Relaxed point defects in Ga3AsTe3 (Cm)

Each is one defect in a periodic cell, named by the atoms that it adds and removes. Nearby atoms may have rearranged, and its site needn't be the most stable one. Unless it was free, the lattice is the bulk crystal's, which may come from another functional.

One Te vacancy (As8Ga24Te23, charge -2), relaxed in r2SCAN+rVV10:
55
Lattice="1.1291 8.191 -7.0818 1.1291 -8.191 -7.0818 -13.6664 0 0.0202" pbc="T T T"
Ga -10.781 0.009 -13.95
Te -5.98 -2.013 -11.87
Te -5.992 2.011 -11.871
Te 0.839 -0.002 -11.806
Ga -5.213 -4.089 -10.396
Ga 1.602 -2.024 -10.36
Ga -5.164 0.003 -10.365
Ga 1.604 2.022 -10.359
Ga -5.21 4.084 -10.395
Te -2.585 -4.086 -10.316
Te -9.429 -2.061 -10.272
Te -2.534 -0.001 -10.306
Te -9.426 2.051 -10.263
Te -2.582 4.087 -10.313
Ga -2.015 -6.145 -8.688
Ga -8.952 -4.187 -8.715
Ga -2.083 -2.058 -8.664
Ga -8.929 -0.006 -8.667
Ga -2.08 2.062 -8.663
Ga -8.942 4.179 -8.709
Ga -2.009 6.154 -8.688
As -6.493 -4.134 -8.293
As -6.479 -0.007 -8.279
As -6.484 4.119 -8.287
As 0.395 -6.219 -8.241
As 0.367 -2.064 -8.238
As 0.372 2.064 -8.235
As 0.404 6.22 -8.244
Ga -5.694 -6.229 -7.14
Ga 1.074 -4.161 -7.104
Ga -5.76 -2.082 -7.083
Ga -5.759 2.069 -7.078
Ga 1.079 4.166 -7.1
Ga -5.685 6.223 -7.14
Ga 1.092 0 -7.046
Te -3.246 -6.107 -6.46
Te -3.235 6.138 -6.457
Te -10.113 -4.377 -6.445
Te -3.296 -2.02 -6.435
Te -10.097 -0.005 -6.413
Te -3.292 2.049 -6.435
Te -10.105 4.403 -6.438
Te -0.299 -4.118 -4.759
Te -7.136 -2.042 -4.759
Te -7.14 2.03 -4.758
Te -0.294 4.105 -4.757
Te -0.279 -0.007 -4.747
Te -3.616 0.001 -3.254
Ga -13.134 -2.083 -3.248
Te -10.543 -1.957 -3.173
Ga -6.252 -0.003 -3.241
Te -10.549 1.929 -3.154
Ga -13.138 2.071 -3.24
As -7.705 -0.008 -1.256
Ga -10.413 -0.036 -0.944

One As vacancy (As7Ga24Te24, charge -3), loosely relaxed in r2SCAN+rVV10:
55
Lattice="1.1291 8.191 -7.0818 1.1291 -8.191 -7.0818 -13.6664 0 0.0202" pbc="T T T"
Te -8.936 -0.206 -13.499
Te -5.922 -2.02 -11.792
Te 0.946 -0.034 -11.796
Te -5.926 2.116 -11.819
Te -2.43 0.089 -10.452
Te -2.636 -4.043 -10.309
Ga 1.633 -2.116 -10.27
Ga -5.105 0.078 -10.308
Ga -11.805 1.949 -10.261
Ga -5.235 4.186 -10.308
Te -2.572 4.166 -10.314
Ga -5.302 -4.099 -10.219
Te -9.435 -2.225 -10.167
Te -9.203 1.774 -10.056
Ga -2.117 -6.111 -8.714
Ga -8.906 -4.378 -8.675
Ga -2.302 -1.904 -8.685
Ga -2.026 2.069 -8.738
Ga -2.078 6.186 -8.694
Ga -8.797 3.936 -8.556
Ga -8.536 -0.389 -8.357
As 0.326 -6.184 -8.265
As 0.421 2.021 -8.272
As 0.376 6.103 -8.252
As 0.205 -2.073 -8.23
As -6.574 -3.971 -8.139
Ga -6.041 -0.148 -8.077
As -6.363 4.046 -8.133
Ga -5.783 -6.008 -7.099
Ga 1.067 -4.118 -7.074
Ga 1.097 -0.063 -7.067
Ga -12.521 8.151 -7.05
Ga -5.575 1.953 -6.982
Ga -12.523 4.054 -7.016
Ga -5.725 6.144 -7.013
Te -4.134 -1.732 -6.904
Te -3.275 -5.89 -6.47
Te -10.163 -4.361 -6.427
Te -3.032 2.215 -6.421
Te -3.227 6.295 -6.435
Te -10.146 -0.248 -6.331
Te -10.071 3.933 -6.342
Te -0.353 -0.156 -4.753
Te -0.214 -4.216 -4.671
Te -7.1 -2.011 -4.671
Te -7.053 2.061 -4.694
Te -0.286 4.047 -4.719
Te -10.601 1.811 -3.258
Ga 0.457 1.932 -3.298
Te -10.445 -2.253 -3.174
Ga -13.068 -2.131 -3.223
Ga -6.382 -0.018 -3.223
Te -3.728 0.031 -3.238
Ga -9.985 -0.148 -1.574
As -7.568 0.019 -1.088

One As vacancy (As7Ga24Te24, charge +1), loosely relaxed in r2SCAN+rVV10:
55
Lattice="1.1291 8.191 -7.0818 1.1291 -8.191 -7.0818 -13.6664 0 0.0202" pbc="T T T"
Te -8.961 0.004 -13.51
Te -5.8 -1.935 -11.773
Te 0.832 -0.019 -11.82
Te -5.874 1.93 -11.77
Ga -5.205 -4.066 -10.477
Ga -5.22 4.064 -10.516
Te -9.259 -2.072 -10.358
Ga -11.928 -2.045 -10.379
Ga -11.988 2.05 -10.393
Te -9.32 2.054 -10.384
Te -2.561 4.078 -10.324
Te -2.557 -4.083 -10.247
Te -3.04 0.026 -9.676
Ga -9.402 0.001 -8.804
Ga -8.878 -4.143 -8.668
Ga -8.91 4.121 -8.703
Ga -2.033 -2.119 -8.524
Ga -2.048 2.187 -8.538
As -6.461 4.123 -8.383
As 0.366 -6.162 -8.308
As -6.429 -4.178 -8.338
As 0.436 -2.041 -8.301
As 0.417 2.058 -8.292
As 0.378 6.161 -8.317
Ga -5.195 -0.002 -8.061
Ga 1.119 -8.185 -7.079
Ga -12.517 -4.099 -7.098
Ga -5.612 -2.219 -7.107
Ga 1.121 0.007 -7.085
Ga -5.589 2.219 -7.094
Ga -12.504 4.109 -7.093
Ga -5.944 6.155 -7.098
Ga -5.898 -6.224 -7.048
Te -3.315 -6.749 -6.55
Te -3.312 6.473 -6.59
Te -10.069 -4.105 -6.433
Te -10.052 0.028 -6.412
Te -3.207 3.058 -6.369
Te -10.051 4.14 -6.445
Te -3.191 -2.855 -6.342
Te -7.108 -2.056 -4.864
Te -0.269 -4.126 -4.806
Te -0.35 0.005 -4.839
Te -7.088 2.069 -4.848
Te -0.227 4.132 -4.781
Te -3.683 0.013 -3.465
Ga 0.497 -2.038 -3.352
Ga -6.339 -0.002 -3.397
Te -10.554 -2.048 -3.283
Te -10.547 2.04 -3.265
Ga 0.503 2.035 -3.337
Ga -3.144 -1.987 -1.804
Ga -3.179 1.962 -1.727
Ga -10.115 -0.007 -1.632
As -7.671 -0.017 -1.299

One As vacancy (As7Ga24Te24, charge -1), relaxed in r2SCAN+rVV10:
55
Lattice="1.1291 8.191 -7.0818 1.1291 -8.191 -7.0818 -13.6664 0 0.0202" pbc="T T T"
Ga -11.385 -0.005 -14.113
Te -8.907 0.031 -13.519
Te -5.924 -1.99 -11.762
Te 0.911 -0.008 -11.8
Te -5.926 1.977 -11.757
Ga -5.22 -4.118 -10.41
Te -2.492 -0.008 -10.385
Ga -5.222 4.113 -10.409
Te -2.56 -4.111 -10.3
Ga -11.92 -2.022 -10.267
Ga -11.903 2.002 -10.263
Te -2.559 4.104 -10.305
Te -9.291 -1.933 -10.1
Te -9.276 1.922 -10.082
Ga -5.211 -0.008 -9.839
Ga -2.072 -6.131 -8.661
Ga -8.903 -4.132 -8.691
Ga -2.107 -2.002 -8.716
Ga -2.101 1.994 -8.727
Ga -8.9 4.132 -8.678
Ga -2.072 6.129 -8.667
As 0.382 -6.152 -8.252
As -6.483 -4.092 -8.301
As -6.482 4.094 -8.297
As 0.381 6.138 -8.253
As 0.357 -2.064 -8.228
Ga -8.301 -0.014 -8.16
As 0.362 2.048 -8.233
Ga -6.165 -1.674 -7.573
Ga -6.157 1.677 -7.554
Ga 1.122 -0.006 -7.053
Ga -5.763 -6.103 -6.997
Ga -12.524 -4.105 -7.02
Ga -12.524 4.094 -7.023
Ga -5.762 6.105 -7.001
Te -3.656 -1.846 -6.64
Te -3.638 1.869 -6.643
Te -3.264 -5.98 -6.418
Te -10.053 -4.123 -6.396
Te -10.057 4.17 -6.387
Te -3.262 5.998 -6.422
Te -10.103 0.02 -6.288
Te -7.094 -2.028 -4.781
Te -0.354 -0.014 -4.774
Te -7.096 2.022 -4.778
Te -0.224 -4.137 -4.702
Te -0.234 4.111 -4.711
Ga -13.135 -2.031 -3.255
Ga -6.353 -0.002 -3.303
Ga -13.141 2.014 -3.26
Te -10.525 2.038 -3.256
Te -10.519 -2.046 -3.248
Te -3.705 0 -3.166
Ga -9.987 0.002 -1.615
As -7.55 0.001 -1.159

One As vacancy (As7Ga24Te24, charge +2, atomic moments summing to 0.6 μB), loosely relaxed in r2SCAN+rVV10:
55
Lattice="1.1291 8.191 -7.0818 1.1291 -8.191 -7.0818 -13.6664 0 0.0202" pbc="T T T"
Te -8.98 -0.019 -13.566
Te -5.821 -1.926 -11.794
Te 0.84 -0.018 -11.787
Te -5.862 1.918 -11.787
Ga -5.201 -4.06 -10.515
Ga -5.219 4.062 -10.538
Ga -11.984 2.052 -10.362
Te -2.553 -4.071 -10.266
Ga -11.945 -2.056 -10.347
Te -9.276 -2.068 -10.282
Te -9.315 2.063 -10.303
Te -2.564 4.076 -10.325
Te -2.994 0.023 -9.664
Ga -8.836 -4.175 -8.678
Ga -9.377 0.005 -8.747
Ga -8.855 4.164 -8.698
Ga -2.036 -2.141 -8.506
Ga -2.044 2.201 -8.522
As -6.402 -4.17 -8.359
As -6.422 4.139 -8.382
As 0.337 -6.162 -8.319
As 0.444 -2.058 -8.264
As 0.428 2.062 -8.264
As 0.339 6.154 -8.325
Ga -5.155 -0.003 -8.066
Ga -5.894 -6.212 -7.064
Ga 1.131 -4.13 -7.097
Ga -5.579 -2.218 -7.111
Ga 1.096 0.004 -7.056
Ga -5.572 2.214 -7.103
Ga -12.531 4.129 -7.077
Ga -5.913 6.173 -7.092
Te -3.309 -6.712 -6.557
Te -3.299 6.537 -6.579
Te -10.064 -4.418 -6.439
Te -10.075 0.091 -6.367
Te -3.197 3.046 -6.354
Te -10.056 4.428 -6.445
Te -3.184 -2.933 -6.338
Te -7.119 -2.073 -4.898
Te -7.1 2.078 -4.878
Te -0.265 -4.137 -4.782
Te -0.375 0 -4.823
Te -0.235 4.134 -4.765
Te -3.712 0.008 -3.494
Ga -6.363 -0.006 -3.434
Te -10.556 -2.066 -3.328
Ga 0.488 -2.037 -3.346
Te -10.547 2.046 -3.301
Ga 0.494 2.028 -3.337
Ga -3.19 -1.975 -1.814
Ga -3.209 1.957 -1.762
Ga -10.067 -0.021 -1.718
As -7.652 -0.012 -1.313
Ga -0.092 -0.001 -0.011

One As vacancy (As7Ga24Te24, charge -2, atomic moments summing to 0.6 μB), relaxed in r2SCAN+rVV10:
55
Lattice="1.1291 8.191 -7.0818 1.1291 -8.191 -7.0818 -13.6664 0 0.0202" pbc="T T T"
Ga -11.376 -0.008 -14.12
Te -8.906 0.027 -13.52
Te -5.916 -1.985 -11.756
Te 0.914 -0.004 -11.806
Te -5.921 1.977 -11.75
Ga -5.23 -4.128 -10.408
Te -2.51 0.001 -10.363
Ga -5.233 4.125 -10.4
Te -2.566 -4.113 -10.3
Ga -11.925 -2.033 -10.276
Ga -11.885 2.005 -10.266
Te -2.563 4.11 -10.305
Te -9.309 -1.94 -10.086
Te -9.264 1.914 -10.058
Ga -5.23 -0.002 -9.812
Ga -2.072 -6.135 -8.666
Ga -8.908 -4.14 -8.683
Ga -2.129 -2.003 -8.701
Ga -2.106 2.007 -8.709
Ga -8.892 4.134 -8.668
Ga -2.074 6.136 -8.671
As 0.383 -6.154 -8.259
As -6.487 -4.115 -8.3
As -6.474 4.109 -8.284
As 0.381 6.136 -8.26
As 0.341 -2.067 -8.243
As 0.363 2.047 -8.247
Ga -8.252 -0.03 -8.112
Ga -6.176 -1.696 -7.596
Ga -6.138 1.684 -7.571
Ga -5.766 -6.108 -7.002
Ga -12.518 -4.1 -7.031
Ga -12.538 -0.01 -7.048
Ga -12.513 4.088 -7.031
Ga -5.762 6.116 -7.008
Te -3.664 -1.896 -6.634
Te -3.612 1.943 -6.627
Te -3.26 -6.039 -6.422
Te -10.06 -4.133 -6.398
Te -10.059 4.191 -6.39
Te -3.255 6.072 -6.423
Te -10.117 0.02 -6.291
Te -7.093 -2.025 -4.782
Te -0.358 -0.019 -4.784
Te -7.086 2.02 -4.787
Te -0.223 -4.137 -4.709
Te -0.245 4.101 -4.725
Ga -13.13 -2.03 -3.261
Ga -6.358 0.001 -3.302
Te -10.527 2.038 -3.256
Ga 0.525 2.009 -3.289
Te -10.515 -2.051 -3.248
Te -3.705 0.002 -3.186
Ga -9.991 0.001 -1.611
As -7.555 0.004 -1.159

One Ga vacancy (As8Ga23Te24, charge -3), relaxed in r2SCAN+rVV10:
55
Lattice="1.1291 8.191 -7.0818 1.1291 -8.191 -7.0818 -13.6664 0 0.0202" pbc="T T T"
Ga -11.411 -0.004 -14.111
Te -8.949 0.016 -13.492
Te -5.919 -1.979 -11.799
Te 0.817 -0.007 -11.84
Te -5.915 1.972 -11.798
Ga -5.219 4.032 -10.454
Ga -5.216 -4.031 -10.449
Te -9.41 -2.033 -10.256
Ga 1.639 -2.043 -10.336
Te -9.409 2.029 -10.255
Ga 1.64 2.035 -10.338
Te -2.569 -4.082 -10.249
Te -2.655 -0.009 -10.237
Te -2.569 4.074 -10.249
Ga -2.152 -1.949 -8.656
Ga -2.153 1.944 -8.66
Ga -2.12 -6.12 -8.634
Ga -8.868 -4.084 -8.646
Ga -8.792 0.001 -8.573
Ga -8.867 4.087 -8.647
Ga -2.122 6.116 -8.633
As -6.359 -0.001 -8.549
As 0.353 -6.146 -8.254
As -6.432 -4.059 -8.295
As 0.329 2.048 -8.252
As -6.431 4.055 -8.297
As 0.352 6.134 -8.255
As 0.33 -2.062 -8.249
Ga -5.771 -1.91 -7.141
Ga 1.111 -0.004 -7.084
Ga -5.769 1.911 -7.14
Ga -12.526 4.077 -7.052
Ga -5.799 -6.076 -6.99
Ga -12.526 -4.087 -7.047
Ga -5.797 6.078 -6.991
Te -3.293 -6.168 -6.397
Te -10.068 -4.131 -6.401
Te -3.314 -2.087 -6.393
Te -10.108 0.016 -6.394
Te -3.312 2.089 -6.395
Te -10.069 4.16 -6.403
Te -3.293 6.168 -6.394
Te -0.283 -4.096 -4.747
Te -7.109 -2.023 -4.746
Te -0.295 -0.004 -4.738
Te -7.106 2.023 -4.741
Te -0.278 4.085 -4.748
Ga -6.324 -0.001 -3.259
Ga -13.137 -2.05 -3.242
Te -10.513 -2.049 -3.203
Te -3.688 -0.004 -3.181
Ga -13.135 2.046 -3.24
Te -10.512 2.046 -3.202
Ga -9.993 0.001 -1.562
As -7.565 -0.002 -1.136

One Ga vacancy (As8Ga23Te24, charge -2, atomic moments summing to 0.6 μB), relaxed in r2SCAN+rVV10:
55
Lattice="1.1291 8.191 -7.0818 1.1291 -8.191 -7.0818 -13.6664 0 0.0202" pbc="T T T"
Ga -11.409 -0.006 -14.094
Te -8.944 0.019 -13.48
Te -5.909 -1.968 -11.784
Te 0.822 -0.007 -11.826
Te -5.902 1.957 -11.779
Ga -5.22 4.034 -10.453
Ga -5.217 -4.035 -10.448
Ga -12.016 -2.043 -10.311
Te -9.402 -2.033 -10.273
Ga -12.016 2.034 -10.312
Te -9.401 2.029 -10.272
Te -2.568 -4.087 -10.234
Te -2.699 -0.006 -10.207
Te -2.57 4.079 -10.234
Ga -8.884 -4.08 -8.657
Ga -2.109 -1.957 -8.672
Ga -2.112 1.952 -8.672
Ga -8.883 4.081 -8.656
Ga -2.086 -6.129 -8.646
Ga -8.8 0.001 -8.59
As -6.36 -0.003 -8.559
Ga -2.09 6.123 -8.645
As -6.445 -4.067 -8.302
As -6.444 4.06 -8.304
As 0.37 -6.148 -8.242
As 0.354 -2.062 -8.237
As 0.353 2.049 -8.239
As 0.368 6.135 -8.243
Ga -5.802 -1.921 -7.149
Ga 1.129 -0.003 -7.071
Ga -5.803 1.919 -7.148
Ga -5.845 -6.088 -6.997
Ga -12.519 -4.09 -7.032
Ga -12.515 4.082 -7.037
Ga -5.842 6.087 -6.999
Te -3.315 -6.179 -6.412
Te -10.057 -4.13 -6.395
Te -3.321 -2.108 -6.41
Te -10.088 0.016 -6.39
Te -3.322 2.117 -6.41
Te -10.055 4.17 -6.396
Te -3.315 6.188 -6.409
Te -0.273 -4.1 -4.739
Te -7.111 -2.026 -4.747
Te -0.284 -0.005 -4.739
Te -7.109 2.023 -4.742
Te -0.269 4.088 -4.742
Ga -6.333 -0.001 -3.262
Te -10.516 -2.053 -3.21
Ga -13.135 -2.049 -3.239
Te -3.695 -0.004 -3.172
Ga -13.134 2.044 -3.239
Te -10.514 2.049 -3.211
Ga -10.023 0 -1.57
As -7.592 -0.003 -1.15

One interstitial Te atom (As8Ga24Te25, charge -2), relaxed in r2SCAN+rVV10:
57
Lattice="1.1291 8.191 -7.0818 1.1291 -8.191 -7.0818 -13.6664 0 0.0202" pbc="T T T"
Ga 2.168 -0.017 -14.137
Te -9.027 0.001 -13.484
Te -6.139 -2.054 -11.821
Te -5.971 2.046 -11.819
Te 0.859 -0.051 -11.741
Te -2.645 -4.021 -10.525
Te -2.619 -0.195 -10.495
Ga -5.247 -4.094 -10.36
Ga -5.211 -0.032 -10.343
Te -2.576 3.925 -10.295
Ga -5.185 4.089 -10.329
Ga -12.008 -2.072 -10.212
Te -9.394 -2.057 -10.183
Ga -12.026 2.018 -10.244
Te -9.396 2.008 -10.235
Ga -2.133 6.094 -8.858
Ga -2.237 -5.96 -8.61
Ga -8.885 -4.123 -8.585
Ga -8.836 0.003 -8.559
Ga -2.22 1.677 -8.573
Ga -8.976 4.095 -8.648
Ga -2.289 -2.145 -8.533
As -6.539 4.088 -8.253
As 0.263 -6.153 -8.213
As -6.455 -4.052 -8.212
As 0.271 -2.105 -8.209
As -6.383 -0.06 -8.158
As 0.275 1.955 -8.218
As 0.289 6.099 -8.232
Ga 1.032 4.023 -7.056
Ga -5.91 6.161 -7.06
Ga -5.576 -6.044 -6.988
Ga 1.087 -4.122 -7.028
Ga 1.087 -0.076 -7.029
Ga -5.785 2.068 -7.024
Te -3.281 -4.033 -6.756
Ga -5.316 -2.094 -6.817
Te -3.141 -0.348 -6.724
Te -3.26 -7.26 -6.501
Te -3.332 6.004 -6.488
Te -10.118 -4.101 -6.356
Te -10.114 0.038 -6.353
Te -3.351 2.797 -6.413
Te -10.167 4.139 -6.404
Te -0.297 -4.138 -4.661
Te -7.133 -2.069 -4.697
Te -0.287 -0.033 -4.66
Te -7.188 2.018 -4.724
Te -0.273 4.081 -4.663
Te -3.715 0.05 -3.274
Ga -13.142 -2.085 -3.184
Te -10.517 -2.048 -3.197
Ga -6.338 -0.021 -3.249
Ga 0.494 2.008 -3.18
Te -10.559 2.056 -3.156
Ga -10.059 0 -1.552
As -7.62 0.076 -1.136

One interstitial As atom (As9Ga24Te24, charge +1), relaxed in r2SCAN+rVV10:
57
Lattice="1.1291 8.191 -7.0818 1.1291 -8.191 -7.0818 -13.6664 0 0.0202" pbc="T T T"
Ga 2.165 -0.037 -14.119
Te -9.019 -0.219 -13.446
Te -5.911 -2.058 -11.767
Te -5.901 1.992 -11.798
Te 0.907 -0.021 -11.726
Ga -5.248 4.137 -10.399
Ga -5.045 -4.089 -10.311
Te -2.423 -4.073 -10.26
Ga -11.887 -2.048 -10.261
Ga -5.041 -0.02 -10.311
Te -2.42 -0.015 -10.258
Ga -11.919 2.044 -10.268
Te -2.607 4.105 -10.283
Te -9.295 2.034 -10.208
Te -9.285 -2.048 -10.09
Ga -2.082 2.072 -8.65
Ga -2.083 -6.15 -8.645
Ga -1.885 -2.042 -8.595
Ga -8.87 4.098 -8.608
Ga -2.16 6.146 -8.648
Ga -8.728 -4.086 -8.477
Ga -8.735 -0.004 -8.471
As 0.29 6.14 -8.256
As 0.374 -6.169 -8.237
As -6.277 -4.101 -8.188
As -6.281 -0.02 -8.191
As 0.373 2.069 -8.235
As -6.429 4.094 -8.235
As 0.601 -2.052 -8.129
Ga -5.608 -6.18 -7.024
Ga -5.494 -2.056 -6.966
Ga -5.614 2.063 -7.031
Ga 1.039 4.13 -7.037
Ga -5.681 6.135 -7.022
Ga -12.496 -4.194 -6.937
Ga -12.503 0.094 -6.937
Te -3.163 -6.117 -6.354
Te -10.059 -4.993 -6.402
Te -3.027 -2.004 -6.351
Te -10.072 0.885 -6.389
Te -3.169 2.112 -6.362
Te -10.145 4.325 -6.366
Te -3.232 6.187 -6.359
Te -8.952 -2.055 -6.13
As -6.715 -2.058 -4.78
Te -0.243 -4.124 -4.671
Te -0.249 0.028 -4.67
Te -7.03 2.084 -4.719
Te -0.224 4.113 -4.646
Ga -6.38 -0.056 -3.317
Ga -13.144 -2.045 -3.202
Te -3.74 -0.001 -3.192
Ga -13.049 2.053 -3.19
Te -10.528 -2.036 -3.09
Te -10.424 2.068 -3.137
Ga -9.999 0.018 -1.522
As -7.559 -0.016 -1.15

One interstitial As atom (As9Ga24Te24, charge +3), relaxed in r2SCAN+rVV10:
57
Lattice="1.1291 8.191 -7.0818 1.1291 -8.191 -7.0818 -13.6664 0 0.0202" pbc="T T T"
Ga 2.202 -0.036 -14.099
Te -9.002 -0.158 -13.388
Te -5.96 -2.03 -11.78
Te -5.886 2.036 -11.771
Te 0.926 0.029 -11.725
Te -2.456 -4.076 -10.484
Ga -5.098 -4.084 -10.357
Ga -11.94 -2.054 -10.304
Ga -5.085 -0.027 -10.306
Te -2.455 -0.02 -10.251
Ga -5.226 4.146 -10.319
Ga -11.868 2.053 -10.244
Te -9.245 2.097 -10.185
Te -9.341 -2.05 -10.112
Te -2.595 4.104 -10.093
Ga -1.969 -6.081 -8.835
Ga -1.846 -2.131 -8.77
Ga -8.862 -4.155 -8.602
Ga -2.012 2.011 -8.597
Ga -2.065 6.211 -8.605
Ga -8.789 0.016 -8.547
Ga -8.806 4.082 -8.461
As -6.42 -4.089 -8.27
As 0.417 -6.16 -8.234
As 0.574 -2.066 -8.15
As -6.344 -0.009 -8.199
As 0.424 2.061 -8.214
As 0.37 6.143 -8.236
As -6.323 4.108 -8.118
Ga -5.729 -6.088 -7.048
Ga -5.755 -2.09 -6.996
Ga -5.595 2.007 -6.975
Ga 1.088 4.124 -7.023
Ga -5.637 6.21 -6.953
Ga -12.502 -4.174 -6.924
Ga -12.515 0.069 -6.933
Te -3.174 -5.62 -6.514
Te -3.15 -2.563 -6.516
Te -10.048 -4.917 -6.405
Te -10.07 0.813 -6.411
Te -3.159 1.425 -6.376
Te -3.187 6.752 -6.366
Te -10.128 4.298 -6.269
Te -8.927 -2.047 -6.053
As -6.676 -2.054 -4.689
Te -0.228 -0.05 -4.663
Te -7.074 2.066 -4.735
Te -0.266 4.102 -4.698
Te -0.181 -4.097 -4.625
Ga -6.382 -0.02 -3.288
Ga -13.029 -2.048 -3.159
Te -3.735 -0.003 -3.193
Ga -13.089 2.044 -3.235
Te -10.473 2.011 -3.182
Te -10.422 -2.057 -2.963
Ga -10.009 0.054 -1.458
As -7.552 0.022 -1.117

One interstitial As atom (As9Ga24Te24, charge -1), loosely relaxed in r2SCAN+rVV10:
57
Lattice="1.1291 8.191 -7.0818 1.1291 -8.191 -7.0818 -13.6664 0 0.0202" pbc="T T T"
Ga 2.233 -0.041 -14.113
Te -8.961 -0.073 -13.481
Te -6.016 -2.13 -11.804
Te 0.865 -0.043 -11.777
Te -6.009 1.964 -11.784
Te -2.584 -4.149 -10.373
Ga -5.202 -4.19 -10.335
Ga -12.013 -2.087 -10.259
Ga -5.161 -0.088 -10.323
Te -2.55 -0.097 -10.349
Ga -11.988 2.008 -10.276
Ga -5.17 4.031 -10.339
Te -2.546 4.04 -10.325
Te -9.394 -2.107 -10.227
Te -9.366 1.953 -10.22
Ga -2.084 -6.147 -8.696
Ga -2.079 6.096 -8.694
Ga -8.916 -4.169 -8.616
Ga -8.82 -0.078 -8.569
Ga -2.156 1.948 -8.643
Ga -8.914 4.042 -8.629
Ga -2.211 -2.141 -8.488
As 0.36 -6.172 -8.222
As -6.475 -4.134 -8.224
As 0.3 -2.093 -8.224
As 0.324 1.978 -8.234
As -6.465 4.011 -8.235
As 0.367 6.092 -8.241
As -6.336 -0.148 -8.148
Ga -5.794 -6.21 -7.067
Ga 1.109 -4.113 -7.033
Ga 1.1 -0.057 -7.041
Ga -5.664 1.973 -7.007
Ga 1.093 4.026 -7.045
Ga -5.741 6.07 -7.036
Ga -5.378 -2.215 -6.946
Te -3.182 -0.397 -6.571
As -3.213 -3.259 -6.537
Te -3.292 -6.266 -6.412
Te -10.098 -4.175 -6.366
Te -10.105 -0.072 -6.364
Te -3.275 2.791 -6.429
Te -10.107 4.034 -6.385
Te -3.261 6.397 -6.437
Te -7.019 -2.115 -4.76
Te -0.287 -4.151 -4.697
Te -0.284 -0.032 -4.68
Te -7.136 1.958 -4.733
Te -0.267 4.06 -4.691
Ga -6.281 -0.064 -3.269
Ga -13.123 -2.089 -3.23
Te -10.495 -2.12 -3.202
Te -3.656 -0.01 -3.194
Ga -13.123 2.001 -3.204
Te -10.508 1.997 -3.181
Ga -10.05 -0.061 -1.571
As -7.602 -0.083 -1.18

One interstitial As atom (As9Ga24Te24, charge -3), loosely relaxed in r2SCAN+rVV10:
57
Lattice="1.1291 8.191 -7.0818 1.1291 -8.191 -7.0818 -13.6664 0 0.0202" pbc="T T T"
Te -8.935 -0.016 -13.494
Te -6.017 2.179 -11.887
Te -5.901 -2.062 -11.818
Te 0.955 -0.009 -11.793
Ga -5.129 -4.25 -10.477
Ga -5.151 0.139 -10.474
Ga -11.963 2.148 -10.364
Te -2.519 -4.146 -10.346
Ga -11.806 -2.056 -10.308
Te -9.199 -2.05 -10.313
Te -2.542 0.048 -10.327
Ga -5.173 4.131 -10.275
Te -9.341 2.031 -10.242
Te -2.517 4.043 -10.131
Ga -8.842 -4.107 -8.669
Ga -3.001 -2.05 -8.737
Ga -8.845 -0.002 -8.642
Ga -2.007 1.967 -8.566
Ga -8.851 4.092 -8.636
Ga -2.044 6.156 -8.577
Ga -2.019 -6.002 -8.501
As -6.412 -4.186 -8.391
As 0.395 -2.043 -8.414
As -6.409 0.029 -8.377
As 0.448 1.992 -8.252
As 0.444 -6.06 -8.236
As -6.409 4.025 -8.164
As 0.388 6.159 -8.236
Ga -5.269 -2.086 -7.876
Ga 1.124 -8.131 -7.054
Ga -12.418 -3.955 -7.137
Ga -12.435 -0.119 -7.132
Ga 1.121 4.068 -7.061
Ga -5.668 -6.095 -7.028
Ga -5.633 1.94 -7.031
Ga -5.688 6.126 -7.042
As -1.866 -2.081 -6.636
Te -9.965 -4.104 -6.397
Te -9.989 0.012 -6.377
Te -10.067 4.103 -6.41
Te -3.261 -5.799 -6.326
Te -3.189 1.864 -6.328
Te -3.238 6.191 -6.345
Te -4.245 -1.963 -5.551
Te -0.295 -4.085 -4.853
Te -0.356 -0.074 -4.896
Te -7.121 1.908 -4.82
Te -0.171 4.096 -4.713
Te -7.321 -2.055 -4.447
Ga 0.461 -2.052 -3.306
Ga -13.125 1.895 -3.298
Te -10.564 -2.056 -3.2
Ga -6.311 -0.038 -3.19
Te -10.486 2.043 -3.174
Te -3.663 0.11 -2.99
Ga -9.992 0.001 -1.565
As -7.56 0.028 -1.082

One interstitial Ga atom (As8Ga25Te24, charge +3), relaxed in r2SCAN+rVV10:
57
Lattice="1.1291 8.191 -7.0818 1.1291 -8.191 -7.0818 -13.6664 0 0.0202" pbc="T T T"
Ga -11.379 -0.082 -14.043
Te -8.933 -0.712 -13.479
Te -6.08 2.061 -11.872
Te -5.96 -2.091 -11.806
Te 0.827 0.009 -11.812
Te -9.386 2.058 -10.51
Ga -5.095 -4.098 -10.353
Ga -5.222 0.021 -10.403
Te -2.603 0.079 -10.376
Ga -5.209 4.094 -10.401
Ga -11.988 -2.005 -10.329
Te -9.364 -2.015 -10.29
Ga -12.004 2.004 -10.284
Te -2.592 4.112 -10.338
Te -2.477 -4.102 -10.243
Ga -8.816 4.042 -8.851
Ga -2.056 -1.917 -8.759
Ga -8.823 0.108 -8.819
Ga -1.941 -6.205 -8.67
Ga -2.202 2.085 -8.695
Ga -2.14 6.118 -8.655
Ga -8.847 -3.988 -8.585
As -6.394 -4.078 -8.259
As 0.386 -1.997 -8.254
As -6.441 0.032 -8.265
As 0.25 2.056 -8.292
As -6.433 4.092 -8.271
As 0.52 -6.167 -8.154
As 0.316 6.138 -8.228
Ga -5.789 -6.142 -7.056
Ga 1.019 0.079 -7.069
Ga 0.972 4.061 -7.075
Ga -12.499 -4.025 -7.004
Ga -5.786 -2.027 -7.047
Ga -5.707 2.067 -7.03
Ga -5.696 6.139 -7.035
Ga -1.957 -4.075 -6.857
Te -10.114 3.663 -6.557
Te -3.288 -1.763 -6.453
Te -10.092 0.587 -6.53
Te -3.299 -6.39 -6.433
Te -10.055 -3.384 -6.407
Te -3.249 2.091 -6.388
Te -3.246 6.097 -6.373
Te -0.16 -4.078 -4.662
Te -7.124 -2.001 -4.724
Te -0.244 0.018 -4.692
Te -7.075 2.059 -4.704
Te -0.252 4.094 -4.687
Ga -6.261 0.014 -3.252
Ga -13.124 -2.002 -3.166
Te -10.509 -2.023 -3.231
Te -3.637 -0.032 -3.224
Ga -13.097 2.057 -3.202
Te -10.498 2.062 -2.966
Ga -9.985 -0.08 -1.508
As -7.556 -0.018 -1.158
